Relaxed crystal structures

CdAl2S4 (Fd-3m), relaxed in HSEsol:
{"group": "Fd-3m", "origin": 2, "cell": {"a": 10.21}, "sites": [["Cd", "8a", 0.125, 0.125, 0.125], ["Al", "16d", 0.5, 0.5, 0.5], ["S", "32e", 0.2642, 0.2642, 0.2642]]}

Cd2TeS (Pna21), relaxed in r2SCAN+rVV10:
{"group": "Pna2_1", "cell": {"a": 7.567, "b": 8.713, "c": 7.148}, "sites": [["Te", "4a", 0.0893, 0.622, 0.993], ["S", "4a", 0.0748, 0.1271, 0.9925], ["Cd", "4a", 0.0654, 0.1097, 0.3476], ["Cd", "4a", 0.1047, 0.6411, 0.3867]]}

CdAl2S4 (I-42m), relaxed in r2SCAN+rVV10:
{"group": "I-42m", "cell": {"a": 5.185, "c": 11.475}, "sites": [["Cd", "2a", 0, 0, 0], ["Al", "4d", 0, 0.5, 0.25], ["S", "8i", 0.2712, 0.2712, 0.1344]]}

CdAl2S4 (P-3m1), relaxed in r2SCAN+rVV10:
{"group": "P-3m1", "cell": {"a": 3.738, "c": 12.346}, "sites": [["Cd", "1b", 0, 0, 0.5], ["Al", "2d", "1/3", "2/3", 0.2046], ["S", "2d", "1/3", "2/3", 0.379], ["S", "2d", "1/3", "2/3", 0.8699]]}
